Relaxed structures: Fm-3m Co(111) on Pm-3m SrMg(110)

10 cells of Co(111) on 2 of SrMg(110), with [1-21] along [001]; the film is strained by −2.6% and −4.5% in the plane and +3.9% along its normal. The learned potential PET-MAD placed the film on the substrate, for up to three pairs of terminations. DFT then relaxed up to 6 Å on each side of the interface, with the rest of the substrate held and the rest of the film rigid, and the same atoms of each slab alone.

The interface (Co60Mg8Sr8), relaxed in r2SCAN+rVV10:
76
Lattice="4.1791 0 0 0 11.8202 0 0 0 35.84" pbc="T T F"
Sr 0 2.946 7.003
Sr 0 8.857 7.003
Mg 2.089 5.902 7.209
Mg 2.089 11.812 7.209
Mg 2.092 2.956 9.902
Mg 2.092 8.866 9.902
Sr 0 -0.001 10.01
Sr 0 5.909 10.01
Mg 2.088 0.007 12.878
Sr 4.157 2.967 12.889
Mg 2.079 5.919 12.876
Sr 0.008 8.876 12.891
Sr 4.15 5.942 15.748
Sr 0.009 0.032 15.75
Mg 1.993 2.996 16.062
Mg 2.149 8.902 16.056
Co 3.068 0.79 18.434
Co 0.994 1.944 18.364
Co 3.114 3.147 18.392
Co 1.011 4.33 18.359
Co 1.015 6.698 18.441
Co 3.084 7.86 18.368
Co 0.961 9.059 18.38
Co 3.067 10.236 18.36
Co 3.082 5.498 18.467
Co 1.002 11.41 18.476
Co 0.288 3.143 20.445
Co 2.367 9.052 20.435
Co 0.283 0.782 20.467
Co 2.37 1.963 20.456
Co 2.373 4.321 20.465
Co 0.291 5.503 20.463
Co 2.377 6.69 20.475
Co 0.278 7.87 20.461
Co 0.274 10.232 20.465
Co 2.378 11.415 20.471
Co 1.66 0.778 22.506
Co 3.746 1.962 22.505
Co 1.655 3.142 22.509
Co 3.747 4.323 22.504
Co 1.661 5.506 22.508
Co 3.751 6.687 22.508
Co 1.656 7.872 22.505
Co 3.743 9.051 22.507
Co 1.657 10.233 22.504
Co 3.751 11.417 22.511
Co 3.035 0.778 24.565
Co 0.945 1.96 24.565
Co 3.035 3.142 24.565
Co 0.945 4.324 24.565
Co 3.035 5.506 24.565
Co 0.945 6.688 24.565
Co 3.035 7.87 24.565
Co 0.945 9.052 24.565
Co 3.035 10.234 24.565
Co 0.945 11.416 24.565
Co 0.249 0.778 26.666
Co 2.338 1.96 26.666
Co 0.249 3.142 26.666
Co 2.338 4.324 26.666
Co 0.249 5.506 26.666
Co 2.338 6.688 26.666
Co 0.249 7.87 26.666
Co 2.338 9.052 26.666
Co 0.249 10.234 26.666
Co 2.338 11.416 26.666
Co 1.642 0.778 28.767
Co 3.732 1.96 28.767
Co 1.642 3.142 28.767
Co 3.732 4.324 28.767
Co 1.642 5.506 28.767
Co 3.732 6.688 28.767
Co 1.642 7.87 28.767
Co 3.732 9.052 28.767
Co 1.642 10.234 28.767
Co 3.732 11.416 28.767

The strained slab of Fm-3m Co(111) alone (Co60), relaxed in r2SCAN+rVV10:
60
Lattice="4.1791 0 0 0 11.8202 0 0 0 24" pbc="T T F"
Co 3.076 0.775 6.918
Co 0.986 1.957 6.918
Co 3.076 3.139 6.918
Co 0.986 4.321 6.918
Co 3.076 5.503 6.918
Co 0.986 6.685 6.918
Co 3.076 7.867 6.918
Co 0.986 9.049 6.918
Co 3.076 10.232 6.918
Co 0.986 11.414 6.918
Co 0.275 0.775 8.926
Co 2.365 1.957 8.926
Co 0.275 3.139 8.926
Co 2.365 4.321 8.926
Co 0.275 5.503 8.926
Co 2.365 6.685 8.926
Co 0.275 7.867 8.926
Co 2.365 9.049 8.926
Co 0.275 10.231 8.926
Co 2.365 11.413 8.926
Co 1.666 0.775 10.999
Co 3.756 1.957 10.999
Co 1.666 3.139 10.999
Co 3.756 4.321 10.999
Co 1.666 5.503 10.999
Co 3.756 6.685 10.999
Co 1.666 7.867 10.999
Co 3.756 9.049 10.999
Co 1.666 10.231 10.999
Co 3.756 11.413 10.999
Co 3.061 0.775 13.051
Co 0.971 1.957 13.051
Co 3.061 3.139 13.051
Co 0.971 4.321 13.051
Co 3.061 5.503 13.051
Co 0.971 6.685 13.051
Co 3.061 7.867 13.051
Co 0.971 9.049 13.051
Co 3.061 10.231 13.051
Co 0.971 11.413 13.051
Co 0.274 0.775 15.152
Co 2.364 1.957 15.152
Co 0.274 3.139 15.152
Co 2.364 4.321 15.152
Co 0.274 5.503 15.152
Co 2.364 6.685 15.152
Co 0.274 7.867 15.152
Co 2.364 9.049 15.152
Co 0.274 10.231 15.152
Co 2.364 11.413 15.152
Co 1.667 0.775 17.253
Co 3.757 1.957 17.253
Co 1.667 3.139 17.253
Co 3.757 4.321 17.253
Co 1.667 5.503 17.253
Co 3.757 6.685 17.253
Co 1.667 7.867 17.253
Co 3.757 9.049 17.253
Co 1.667 10.231 17.253
Co 3.757 11.413 17.253
